Relaxed structures from a DFT study of N on O's site in amorphous In-Ga-Zn oxide (In:Ga:Zn = 10:1:1)

They can include metastable forms and reference structures, such as a clean host or a free molecule. Learned potentials proposed many of the starting structures, and made any amorphous part.

A periodic cell (Ga6In60NO104Zn6, charge +1), relaxed in r2SCAN:
177
Lattice="13.2396 0 0 0 13.2396 0 0 0 13.2396" pbc="T T T"
O 12.833 6.112 0.029
O 0.823 3.296 0.401
In 8.466 3.54 0.511
O 5.085 7.881 0.543
In 6.31 9.758 0.518
O 9.411 1.664 0.615
In 0.83 7.94 0.566
O 7.074 11.784 0.611
Zn 9.221 12.088 0.57
In 2.135 11.448 0.651
O 11.402 12.567 0.656
O 6.021 1.054 0.864
O 3.373 2.805 1.002
O 8.071 5.947 0.995
O 1.523 0.332 1.132
In 6.056 6.007 1.075
O 2.555 6.724 1.118
In 9.527 8.461 1.234
In 11.179 5.576 1.307
O 6.498 3.763 1.369
O 3.913 12.317 1.401
O 2.268 9.452 1.454
O 0.217 11.038 1.508
In 3.28 4.812 1.713
O 12.054 1.762 1.8
O 7.782 9.216 1.987
In 12.869 13.01 2.097
O 9.704 4.072 2.215
In 0.228 3.303 2.346
In 3.753 8.19 2.348
In 7.089 0.058 2.407
In 3.059 1.268 2.374
O 10.742 9.699 2.42
O 5.109 10.028 2.351
O 13.214 7.862 2.541
N 9.007 12.382 2.592
In 10.063 1.989 2.676
O 10.251 6.935 2.676
O 4.84 5.799 2.778
Ga 6.44 3.066 3.117
O 12.307 4.85 3.056
Ga 4.358 11.614 3.119
O 1.832 4.747 3.186
In 0.982 9.767 3.182
O 7.871 1.889 3.289
In 8.773 5.581 3.402
Zn 6.45 8.929 3.447
In 9.097 10.473 3.43
O 10.019 13.154 3.352
O 4.805 2.329 3.468
O 1.421 2.131 3.622
In 11.509 8.332 3.816
O 3.339 13.21 3.882
In 0.841 6.491 3.981
O 2.856 10.723 3.961
O 5.849 12.503 4.027
O 0.244 12.8 4.048
O 7.608 7.157 4.1
O 2.199 8.106 4.055
O 4.863 8.094 4.218
O 7.017 4.418 4.298
O 11.046 2.02 4.627
In 5.692 6.182 4.736
O 12.809 9.86 4.691
O 7.519 9.969 4.664
In 13.033 1.369 5.002
In 4.783 1.016 5.105
In 2.064 3.69 5.061
O 12.195 6.753 5.107
In 11.668 4.616 5.208
O 9.618 4.789 5.221
O 10.092 9.352 5.193
In 1.98 12.268 5.226
In 3.437 9.197 5.424
In 9.923 0.466 5.522
O 0.014 3.351 5.702
O 1.577 5.611 5.809
In 8.299 8.229 5.84
In 8.078 3.569 5.998
O 4.523 5.015 6.115
In 6.862 11.347 6.074
O 3.282 2.449 6.174
O 8.196 12.872 6.187
O 6.312 2.155 6.276
O 5.047 10.332 6.347
In 11.548 10.493 6.301
O 11.568 12.619 6.378
O 6.461 7.2 6.508
O 3.658 13.108 6.485
O 0.839 0.381 6.599
O 2.336 10.684 6.658
O 9.219 2.027 6.95
Zn 11.719 7.361 6.936
In 3.06 6.133 7.101
O 3.687 8.041 7.213
O 7.609 9.706 7.316
In 4.888 3.323 7.409
O 11.553 5.445 7.485
O 9.653 7.51 7.459
O 12.599 9.004 7.451
In 5.654 8.784 7.744
In 7.399 0.87 7.786
In 2.439 1.079 7.83
O 7.794 4.703 7.797
In 4.075 11.564 7.827
Zn 1.194 9.78 7.857
Ga 12.799 12.976 7.896
Zn 6.443 6.06 8.048
O 6.216 12.344 8.078
O 10.493 10.647 8.339
In 9.611 5.596 8.463
In 13.123 4.763 8.626
In 10.407 2.037 8.739
O 12.496 2.812 8.73
O 0.147 11.342 8.658
O 1.86 5.567 8.804
In 8.975 9.137 8.773
O 3.414 2.614 8.86
O 5.038 4.952 8.924
O 6.197 2.196 9.017
O 11.45 0.283 9.069
O 7.028 7.76 9.121
O 0.823 0.63 9.22
O 4.873 10.13 9.289
O 3.463 12.97 9.26
O 8.765 0.662 9.445
O 2.085 9.257 9.477
In 12.087 9.673 9.507
O 9.651 3.727 9.593
O 12.9 7.713 9.89
In 10.106 12.138 9.939
In 6.348 11.416 10.054
In 4.569 1.231 10.222
In 6.584 3.897 10.222
In 3.177 4.257 10.172
In 1.677 7.39 10.242
O 8.31 10.777 10.182
Ga 13.159 1.937 10.293
O 10.306 8.798 10.428
O 10.013 6.096 10.507
O 12.44 5.056 10.65
In 0.694 12.197 10.605
O 1.415 3.024 10.947
Ga 10.762 4.209 11.014
O 4.253 7.634 10.975
In 6.235 7.559 10.99
In 3.445 9.765 11.032
O 11.999 11.243 11.024
O 6.216 0.003 11.098
O 4.752 3.236 11.184
O 11.505 2.448 11.266
O 6.991 5.628 11.295
In 8.072 0.973 11.451
O 2.324 5.694 11.479
In 11.646 7.282 11.482
Zn 8.995 9.641 11.633
O 0.137 0.678 11.811
O 2.139 11.315 11.814
O 9.642 12.98 11.903
O 7.397 2.843 11.957
O 5.197 10.651 12.018
O 3.782 0.899 12.191
In 0.598 4.659 12.163
In 8.738 6.27 12.201
O 2.195 8.254 12.161
O 7.618 8.384 12.3
Ga 3.538 6.892 12.64
In 1.86 1.661 12.712
O 10.081 4.511 12.73
O 12.603 8.844 12.652
In 11.26 1.116 12.853
In 5.245 12.664 12.999
O 10.347 7.173 13.139
In 5.209 2.758 13.169
O 4.479 5.239 13.172
O 9.776 10.264 13.217
In 11.867 10.659 13.175

A periodic cell (Ga6In60NO104Zn6, charge +1), relaxed in HSE06:
177
Lattice="13.2396 0 0 0 13.2396 0 0 0 13.2396" pbc="T T T"
O 12.823 6.104 0.036
O 0.83 3.293 0.393
In 8.461 3.523 0.515
In 6.303 9.748 0.526
O 9.425 1.671 0.64
In 0.821 7.934 0.578
O 5.096 7.884 0.615
In 2.122 11.455 0.631
O 7.058 11.761 0.604
Zn 9.199 12.081 0.569
O 11.414 12.579 0.639
O 6.008 1.022 0.855
O 3.375 2.821 1.027
O 8.049 5.916 0.965
O 1.532 0.346 1.128
In 6.05 5.998 1.102
O 2.569 6.746 1.153
In 9.528 8.46 1.229
In 11.16 5.563 1.299
O 6.498 3.732 1.353
O 3.895 12.29 1.375
O 2.243 9.472 1.45
O 0.216 11.062 1.501
In 3.296 4.829 1.742
O 12.056 1.759 1.816
O 7.785 9.201 1.986
In 12.883 13.028 2.08
O 9.686 4.066 2.215
In 0.22 3.311 2.326
In 3.74 8.258 2.339
In 7.084 0.064 2.405
In 3.035 1.294 2.386
O 10.716 9.681 2.432
O 5.112 10.044 2.364
O 13.229 7.869 2.552
N 8.985 12.375 2.601
In 10.06 1.981 2.687
O 10.25 6.924 2.666
O 4.9 5.681 2.817
O 12.284 4.829 3.026
Ga 6.441 3.08 3.121
Ga 4.351 11.637 3.103
O 1.818 4.762 3.18
In 0.975 9.788 3.178
O 7.859 1.887 3.263
O 9.967 13.143 3.348
In 8.793 5.568 3.42
In 9.076 10.462 3.411
O 4.813 2.331 3.476
Zn 6.449 8.93 3.455
O 1.406 2.154 3.61
In 11.509 8.325 3.803
O 3.329 13.229 3.869
In 0.88 6.524 3.98
O 2.858 10.74 3.961
O 5.83 12.533 3.993
O 0.261 12.816 4.032
O 7.63 7.135 4.119
O 2.202 8.148 4.055
O 4.854 8.067 4.184
O 7.048 4.402 4.322
O 11.044 1.95 4.625
In 5.711 6.177 4.746
O 12.796 9.857 4.668
O 7.529 9.966 4.672
In 13.032 1.37 4.986
In 4.785 1.024 5.092
In 2.033 3.692 5.051
O 12.224 6.76 5.093
In 11.694 4.652 5.176
O 9.658 4.763 5.203
O 10.097 9.332 5.195
In 1.988 12.283 5.22
In 3.456 9.215 5.411
In 9.924 0.429 5.523
O 13.234 3.357 5.666
O 1.614 5.619 5.781
In 8.306 8.223 5.847
In 8.107 3.576 6.01
In 6.895 11.326 6.104
O 3.264 2.485 6.176
O 4.571 5.051 6.182
O 8.182 12.879 6.181
O 6.298 2.158 6.303
O 5.064 10.34 6.342
In 11.551 10.471 6.285
O 11.562 12.576 6.381
O 6.465 7.219 6.503
O 3.654 13.133 6.468
O 0.828 0.389 6.591
O 2.352 10.7 6.655
O 9.219 2.016 6.938
Zn 11.729 7.371 6.93
In 3.057 6.143 7.099
O 3.697 8.041 7.174
O 7.617 9.695 7.321
In 4.879 3.323 7.417
O 11.58 5.472 7.503
O 9.653 7.519 7.473
O 12.602 9.02 7.456
In 5.647 8.786 7.738
In 7.386 0.878 7.779
In 2.434 1.087 7.822
O 7.85 4.738 7.763
In 4.096 11.59 7.802
Zn 1.222 9.796 7.877
Ga 12.801 12.963 7.893
Zn 6.455 6.045 8.03
O 6.23 12.34 8.073
O 10.487 10.651 8.354
In 9.641 5.608 8.477
In 10.417 2.036 8.709
O 12.508 2.812 8.739
In 13.117 4.757 8.651
O 0.153 11.337 8.677
O 1.853 5.567 8.793
In 8.979 9.147 8.773
O 3.416 2.613 8.862
O 11.439 0.282 9.045
O 5.058 4.927 8.952
O 6.198 2.188 9.05
O 6.991 7.768 9.111
O 0.822 0.623 9.211
O 3.481 12.994 9.223
O 4.867 10.15 9.27
O 8.766 0.664 9.415
O 2.124 9.199 9.471
In 12.069 9.683 9.501
O 9.722 3.732 9.569
O 12.891 7.752 9.936
In 10.101 12.148 9.932
In 6.34 11.407 10.048
In 4.558 1.227 10.229
In 3.163 4.243 10.173
O 8.3 10.783 10.179
Ga 13.17 1.934 10.297
In 6.526 3.885 10.269
In 1.65 7.379 10.268
O 10.293 8.803 10.425
O 10.026 6.092 10.521
In 0.681 12.201 10.608
O 12.457 5.054 10.661
O 1.419 3.027 10.951
Ga 10.782 4.202 11.022
In 6.247 7.544 10.981
O 4.279 7.667 11.047
In 3.445 9.753 11.028
O 11.993 11.243 11.021
O 6.2 13.224 11.09
O 4.723 3.225 11.223
O 11.534 2.448 11.295
O 7.014 5.628 11.256
In 8.044 0.969 11.388
O 2.324 5.689 11.468
In 11.626 7.308 11.501
Zn 8.977 9.639 11.636
O 0.162 0.672 11.799
O 2.118 11.293 11.8
O 7.408 2.824 11.948
O 9.618 13.006 11.884
O 5.18 10.644 12.017
O 3.771 0.891 12.19
In 0.604 4.663 12.172
In 8.736 6.241 12.201
O 2.176 8.231 12.173
O 7.601 8.383 12.298
In 1.857 1.661 12.708
O 10.074 4.498 12.729
Ga 3.536 6.898 12.666
O 12.575 8.843 12.704
In 11.227 1.121 12.855
In 5.24 12.642 12.997
O 10.324 7.164 13.14
In 5.193 2.72 13.197
O 4.471 5.269 13.197
O 9.78 10.264 13.215
In 11.861 10.674 13.165

A periodic cell (Ga6In60NO104Zn6, net moment 1 μB), relaxed in r2SCAN:
177
Lattice="13.2396 0 0 0 13.2396 0 0 0 13.2396" pbc="T T T"
O 12.773 6.117 0.003
In 11.804 10.639 0.011
O 9.688 10.244 0.055
O 9.361 1.714 0.421
O 4.942 7.88 0.411
In 6.212 9.707 0.418
Zn 9.107 12.098 0.43
O 0.906 3.352 0.494
In 8.428 3.611 0.456
In 0.825 7.917 0.569
In 2.127 11.428 0.641
O 7.068 11.732 0.612
O 6.064 1.06 0.721
O 11.282 12.533 0.768
O 8.034 5.817 0.855
O 3.411 2.788 0.999
In 6.054 6.119 1.059
O 2.513 6.699 1.11
O 1.546 0.328 1.168
In 11.108 5.545 1.254
O 3.922 12.288 1.328
O 6.447 3.771 1.376
In 9.392 8.475 1.367
O 2.263 9.442 1.465
O 0.203 11.066 1.521
O 12.001 1.707 1.716
In 3.248 4.805 1.687
O 7.407 8.611 1.713
In 12.917 13.042 2.133
O 9.622 3.968 2.221
In 7.048 0.016 2.26
In 3.79 8.171 2.348
O 5.109 10.024 2.303
In 3.019 1.328 2.429
In 0.131 3.256 2.38
In 9.904 1.774 2.532
O 10.64 9.689 2.531
N 9.194 12.8 2.482
O 0.014 7.835 2.555
O 4.792 5.927 2.738
O 10.22 6.885 2.661
O 12.213 4.814 3.008
Ga 4.348 11.603 3.047
Ga 6.411 3.05 3.089
O 7.77 1.796 3.227
O 1.821 4.713 3.199
In 1.004 9.744 3.189
In 8.777 5.487 3.416
Zn 6.576 9.05 3.414
O 4.775 2.328 3.472
O 1.352 2.08 3.617
In 9.544 11.029 3.608
In 11.534 8.226 3.783
O 2.855 10.725 3.944
O 5.877 12.474 3.873
O 3.369 13.191 3.85
In 0.928 6.476 4.007
O 2.284 8.075 4.05
O 7.655 7.096 4.095
O 0.176 12.78 4.126
O 4.979 8.192 4.21
O 6.997 4.387 4.281
O 10.873 1.658 4.379
O 7.871 10.063 4.463
In 5.707 6.231 4.695
O 12.826 9.79 4.666
In 4.885 0.971 5.058
In 1.963 3.611 5.058
O 12.316 6.697 5.086
In 12.838 1.267 5.194
In 11.651 4.689 5.196
In 2.014 12.288 5.22
O 9.591 4.78 5.273
O 10.472 11.767 5.285
In 3.495 9.219 5.4
O 10.366 8.733 5.487
O 13.117 3.294 5.603
In 9.836 0.467 5.708
In 8.385 8.125 5.805
O 1.585 5.532 5.853
In 7.998 3.603 6.047
In 7.012 11.29 5.978
O 7.901 13.099 6
O 4.55 5.052 6.061
O 3.235 2.442 6.169
O 6.248 2.216 6.277
In 11.534 10.347 6.293
O 5.157 10.351 6.262
O 3.77 13.114 6.441
O 6.512 7.18 6.479
O 0.933 0.278 6.642
O 2.416 10.693 6.657
Zn 11.553 7.416 6.838
O 11.581 0.677 6.941
O 9.107 2.09 6.983
In 3.091 6.127 7.102
O 3.738 8.039 7.161
O 7.711 9.673 7.19
In 4.818 3.358 7.361
O 11.556 5.454 7.449
O 12.631 8.989 7.49
O 9.565 7.409 7.62
In 5.699 8.799 7.668
In 7.35 0.888 7.806
In 2.513 1.06 7.813
Zn 1.198 9.871 7.847
In 4.191 11.578 7.778
O 7.749 4.652 7.934
Zn 6.455 6.083 8.041
O 6.309 12.28 8.089
Ga 12.878 13.162 8.103
O 10.521 10.691 8.345
In 9.642 5.503 8.508
In 10.585 1.946 8.564
In 13.124 4.805 8.615
O 0.108 11.406 8.682
O 12.632 2.82 8.772
O 1.87 5.604 8.809
In 8.974 9.126 8.78
O 3.407 2.637 8.854
O 4.976 4.994 8.863
O 6.179 2.185 9.015
O 6.998 7.82 9.067
O 4.898 10.115 9.246
O 3.567 12.975 9.207
O 0.954 0.66 9.315
O 8.837 0.628 9.377
O 11.624 0.356 9.549
O 2.048 9.271 9.46
In 12.097 9.668 9.524
O 9.854 3.622 9.552
O 12.895 7.748 9.968
In 10.139 12.139 9.972
In 6.572 3.928 10.133
In 6.374 11.406 10.051
In 4.58 1.257 10.213
In 3.147 4.267 10.181
In 1.671 7.388 10.239
O 8.334 10.752 10.183
Ga 13.178 1.931 10.368
O 10.308 8.797 10.439
O 10.034 6.054 10.527
O 12.483 5.104 10.629
In 0.64 12.189 10.677
In 6.144 7.546 10.893
O 4.163 7.608 10.885
O 1.459 3.007 11.024
Ga 10.823 4.214 11.033
In 3.423 9.767 10.977
O 6.264 0.013 11.074
O 11.994 11.183 11.107
O 4.756 3.269 11.152
O 6.999 5.666 11.154
In 8.116 1.048 11.384
O 11.728 2.602 11.49
O 2.286 5.686 11.502
In 11.634 7.288 11.543
Zn 9.001 9.602 11.656
O 2.15 11.315 11.809
O 0.155 0.642 11.909
O 7.406 2.91 11.872
O 9.619 12.967 11.898
O 5.181 10.666 11.962
O 3.768 0.899 12.149
In 8.705 6.343 12.14
In 0.556 4.623 12.188
O 2.171 8.27 12.156
O 7.545 8.378 12.15
Ga 3.499 6.889 12.624
O 10.109 4.562 12.738
O 12.569 8.847 12.742
In 1.883 1.682 12.759
In 11.287 1.093 12.857
In 5.213 12.681 12.922
In 5.221 2.816 13.134
O 4.487 5.24 13.174
O 10.255 7.274 13.161

A periodic cell (Ga6In60NO104Zn6, net moment 1 μB), relaxed in HSE06:
177
Lattice="13.2396 0 0 0 13.2396 0 0 0 13.2396" pbc="T T T"
O 9.707 10.269 0.011
Zn 9.018 12.107 0.194
In 6.206 9.691 0.431
O 0.942 3.361 0.472
In 8.414 3.569 0.484
O 4.949 7.867 0.457
O 9.359 1.698 0.583
In 0.814 7.924 0.566
In 2.101 11.418 0.612
O 7.089 11.73 0.601
O 11.289 12.567 0.692
O 5.967 1.015 0.823
O 7.99 5.792 0.833
O 3.429 2.812 1.064
In 6.023 6.075 1.062
O 2.502 6.715 1.12
O 1.577 0.353 1.185
In 11.084 5.543 1.243
In 9.407 8.498 1.336
O 3.904 12.184 1.264
O 6.422 3.746 1.399
O 2.231 9.446 1.466
O 0.196 11.096 1.506
O 12.004 1.72 1.738
In 3.236 4.828 1.702
O 7.454 8.695 1.729
In 12.921 13.07 2.09
O 9.583 3.998 2.241
In 7.108 0.038 2.258
In 0.126 3.265 2.335
In 3.774 8.195 2.341
O 5.109 10.011 2.305
In 2.998 1.391 2.492
O 13.237 7.862 2.547
O 10.599 9.695 2.545
In 9.895 1.817 2.609
O 10.205 6.895 2.634
N 9.174 12.829 2.655
O 4.796 5.902 2.751
O 12.188 4.795 2.959
Ga 4.338 11.603 2.994
Ga 6.388 3.077 3.131
O 1.79 4.757 3.194
In 0.988 9.767 3.184
O 7.737 1.83 3.29
In 8.764 5.513 3.421
Zn 6.578 9.061 3.423
O 1.333 2.132 3.614
O 4.773 2.351 3.6
In 9.509 11.001 3.64
In 11.507 8.235 3.765
O 5.88 12.465 3.796
O 3.401 13.195 3.819
O 2.843 10.752 3.931
In 0.913 6.528 3.973
O 7.648 7.101 4.117
O 2.271 8.114 4.051
O 0.199 12.822 4.09
O 4.96 8.198 4.197
O 6.974 4.407 4.339
O 10.861 1.623 4.414
O 7.86 10.044 4.52
O 12.788 9.807 4.635
In 5.692 6.259 4.7
In 5.052 0.853 5.001
O 12.287 6.704 5.041
In 1.851 3.666 5.052
In 11.641 4.711 5.142
In 12.825 1.257 5.194
O 9.603 4.781 5.238
In 2.041 12.34 5.196
In 3.51 9.272 5.373
O 10.389 11.716 5.357
O 10.36 8.705 5.496
O 13.044 3.291 5.58
In 9.816 0.434 5.718
O 1.474 5.59 5.825
In 8.38 8.104 5.834
O 7.829 13.125 5.929
O 4.44 5.154 6.03
In 8.023 3.624 6.053
In 7.076 11.257 6.066
O 3.011 2.598 6.31
In 11.528 10.316 6.291
O 5.186 10.363 6.27
O 6.193 2.24 6.414
O 3.826 13.206 6.416
O 6.492 7.182 6.491
O 0.955 0.284 6.626
O 2.449 10.754 6.645
Zn 11.563 7.409 6.824
O 11.59 0.643 6.936
O 9.108 2.082 6.941
In 2.963 6.221 7.031
O 3.706 8.079 7.12
In 4.696 3.459 7.238
O 7.719 9.639 7.229
O 11.578 5.467 7.462
O 12.655 8.995 7.484
O 9.562 7.402 7.641
In 5.669 8.787 7.671
In 4.228 11.626 7.741
In 7.353 0.891 7.766
In 2.533 1.093 7.817
O 7.836 4.681 7.884
Zn 1.25 9.902 7.856
Zn 6.519 6.074 8.061
O 6.353 12.265 8.091
Ga 12.92 13.163 8.093
O 10.544 10.674 8.36
In 10.624 1.928 8.518
In 9.686 5.492 8.526
In 13.125 4.781 8.62
O 0.135 11.404 8.695
O 12.652 2.805 8.774
O 5.081 4.895 8.848
O 1.882 5.57 8.776
In 9.003 9.122 8.786
O 3.588 2.58 8.885
O 6.954 7.823 9.072
O 8.94 0.529 9.198
O 4.887 10.131 9.222
O 3.605 12.989 9.171
O 0.994 0.665 9.289
O 6.527 1.987 9.391
O 2.087 9.21 9.443
O 9.905 3.583 9.546
In 12.111 9.656 9.512
O 11.683 0.368 9.55
O 12.906 7.758 10.007
In 6.386 11.34 10.048
In 10.189 12.147 9.968
In 4.625 1.206 10.245
In 6.52 3.916 10.209
In 3.152 4.208 10.177
In 1.668 7.363 10.247
O 8.352 10.731 10.186
Ga 13.179 1.899 10.373
O 10.329 8.768 10.426
O 10.051 6.017 10.548
O 12.499 5.075 10.623
In 0.643 12.198 10.667
In 6.161 7.541 10.909
O 4.19 7.62 10.927
In 7.992 1.114 11.021
O 1.478 2.999 11.008
Ga 10.84 4.189 11.044
In 3.427 9.745 10.97
O 7.02 5.67 11.124
O 11.988 11.182 11.08
O 6.243 13.137 11.104
O 4.747 3.252 11.208
O 11.751 2.587 11.528
O 2.299 5.67 11.461
In 11.632 7.293 11.558
Zn 9.012 9.546 11.641
O 2.13 11.28 11.785
O 9.528 13.125 11.797
O 0.219 0.635 11.885
O 7.416 2.877 11.935
O 5.186 10.607 11.97
In 8.707 6.293 12.15
O 3.794 0.899 12.171
In 0.574 4.623 12.172
O 2.16 8.243 12.154
O 7.557 8.347 12.163
Ga 3.499 6.891 12.635
In 1.898 1.669 12.759
O 10.1 4.527 12.752
O 12.54 8.857 12.779
In 11.188 1.141 12.887
In 5.231 12.644 12.947
In 5.213 2.752 13.178
O 4.453 5.255 13.182
O 12.761 6.109 13.222
O 10.235 7.263 13.15
In 11.807 10.676 13.224

A periodic cell (Ga6In60NO104Zn6, charge -1), relaxed in r2SCAN:
177
Lattice="13.2396 0 0 0 13.2396 0 0 0 13.2396" pbc="T T T"
O 12.776 6.114 0.005
O 9.726 10.235 0.057
O 9.353 1.739 0.337
O 4.935 7.895 0.402
In 6.203 9.703 0.421
O 0.894 3.331 0.481
In 8.427 3.63 0.468
Zn 9.141 12.08 0.508
In 0.835 7.912 0.574
In 2.14 11.404 0.644
O 7.012 11.681 0.59
O 11.521 12.553 0.631
O 6.058 1.046 0.815
O 8.039 5.809 0.835
O 3.418 2.794 0.986
In 6.066 6.148 1.057
O 2.51 6.685 1.102
O 1.569 0.328 1.151
In 11.104 5.541 1.254
O 3.921 12.266 1.349
O 6.432 3.791 1.388
In 9.394 8.483 1.375
O 2.291 9.413 1.467
O 0.249 11.026 1.565
O 11.974 1.709 1.724
In 3.272 4.805 1.681
O 7.389 8.544 1.692
In 12.952 13.038 2.11
O 9.629 3.952 2.221
O 5.118 10.011 2.33
In 3.031 1.328 2.419
In 0.113 3.241 2.367
In 3.8 8.156 2.362
N 9.143 12.781 2.364
In 7.084 13.236 2.355
In 9.852 1.676 2.51
O 0.011 7.832 2.554
O 10.617 9.683 2.564
O 4.794 5.958 2.734
O 10.218 6.877 2.664
O 12.234 4.827 3.002
Ga 6.391 3.067 3.099
Ga 4.35 11.591 3.067
O 1.837 4.706 3.188
In 1.01 9.733 3.192
O 7.747 1.85 3.297
In 8.779 5.473 3.42
Zn 6.594 9.028 3.405
O 4.744 2.36 3.491
In 9.524 11.114 3.547
O 1.351 2.073 3.595
In 11.529 8.23 3.787
O 3.368 13.196 3.853
In 0.92 6.46 3.988
O 2.852 10.723 3.953
O 5.86 12.447 3.953
O 7.667 7.096 4.101
O 2.285 8.06 4.057
O 0.176 12.778 4.113
O 4.985 8.193 4.232
O 6.974 4.415 4.295
O 10.848 1.641 4.368
O 7.89 10.052 4.439
In 5.713 6.237 4.708
O 12.836 9.778 4.679
In 1.958 3.596 5.04
In 4.867 0.987 5.071
O 12.319 6.69 5.081
In 12.81 1.256 5.174
In 11.648 4.687 5.186
In 2.007 12.292 5.219
O 9.591 4.761 5.271
O 10.464 11.768 5.266
In 3.49 9.22 5.406
O 10.383 8.701 5.518
O 13.108 3.283 5.575
In 9.816 0.462 5.707
O 1.578 5.516 5.841
In 8.384 8.143 5.803
In 6.988 11.29 5.909
In 7.99 3.578 6.03
O 4.554 5.059 6.078
O 7.899 13.079 6.059
O 3.232 2.451 6.172
O 6.24 2.209 6.287
O 5.146 10.362 6.268
In 11.522 10.352 6.279
O 6.512 7.19 6.486
O 3.757 13.12 6.453
O 0.925 0.293 6.622
O 2.415 10.698 6.658
Zn 11.539 7.419 6.831
O 11.568 0.681 6.936
O 9.096 2.081 6.999
In 3.075 6.131 7.087
O 3.732 8.039 7.165
O 7.702 9.694 7.175
In 4.823 3.362 7.373
O 11.547 5.461 7.445
O 12.626 8.995 7.484
O 9.544 7.413 7.633
In 5.699 8.811 7.666
In 2.507 1.069 7.809
Zn 1.191 9.875 7.837
In 4.193 11.591 7.792
In 7.353 0.878 7.851
O 7.747 4.651 7.909
Zn 6.458 6.083 8.043
O 6.278 12.304 8.146
Ga 12.869 13.167 8.085
O 10.511 10.698 8.34
In 9.628 5.504 8.502
In 10.574 1.943 8.58
In 13.115 4.823 8.617
O 0.112 11.417 8.656
O 12.625 2.836 8.766
O 1.866 5.612 8.802
In 8.959 9.139 8.778
O 3.411 2.637 8.856
O 4.983 4.994 8.88
O 6.167 2.196 9.02
O 6.993 7.83 9.065
O 4.891 10.113 9.242
O 3.545 12.979 9.227
O 0.948 0.676 9.279
O 8.837 0.651 9.434
O 11.622 0.352 9.543
O 2.035 9.277 9.457
In 12.091 9.665 9.505
O 9.851 3.631 9.555
O 12.89 7.739 9.954
In 10.133 12.141 9.982
In 6.358 11.412 10.088
In 4.591 1.246 10.225
In 6.558 3.919 10.158
In 3.154 4.273 10.178
In 1.668 7.391 10.236
O 8.32 10.749 10.183
Ga 13.199 1.948 10.353
O 10.304 8.804 10.438
O 10.042 6.06 10.521
O 12.487 5.109 10.633
In 0.65 12.198 10.652
In 6.142 7.549 10.89
O 4.161 7.603 10.874
O 1.474 3.025 11.011
Ga 10.827 4.22 11.031
In 3.417 9.77 10.969
O 6.282 0.029 11.115
O 7.017 5.672 11.131
O 12.016 11.17 11.065
O 4.741 3.263 11.168
In 8.151 1.037 11.495
O 11.74 2.608 11.476
O 2.285 5.691 11.498
In 11.635 7.293 11.539
Zn 9.004 9.622 11.664
O 2.132 11.307 11.809
O 0.207 0.669 11.86
O 7.361 2.902 11.909
O 5.159 10.66 11.942
O 9.637 12.912 11.926
In 8.713 6.358 12.131
O 7.555 8.373 12.138
O 3.8 0.894 12.172
In 0.562 4.625 12.191
O 2.173 8.27 12.151
Ga 3.502 6.891 12.62
In 1.907 1.683 12.745
O 10.112 4.57 12.731
O 12.591 8.839 12.727
In 11.314 1.103 12.842
In 5.245 12.672 12.968
In 5.249 2.783 13.144
O 4.503 5.264 13.167
O 10.263 7.278 13.166
In 11.844 10.639 13.206
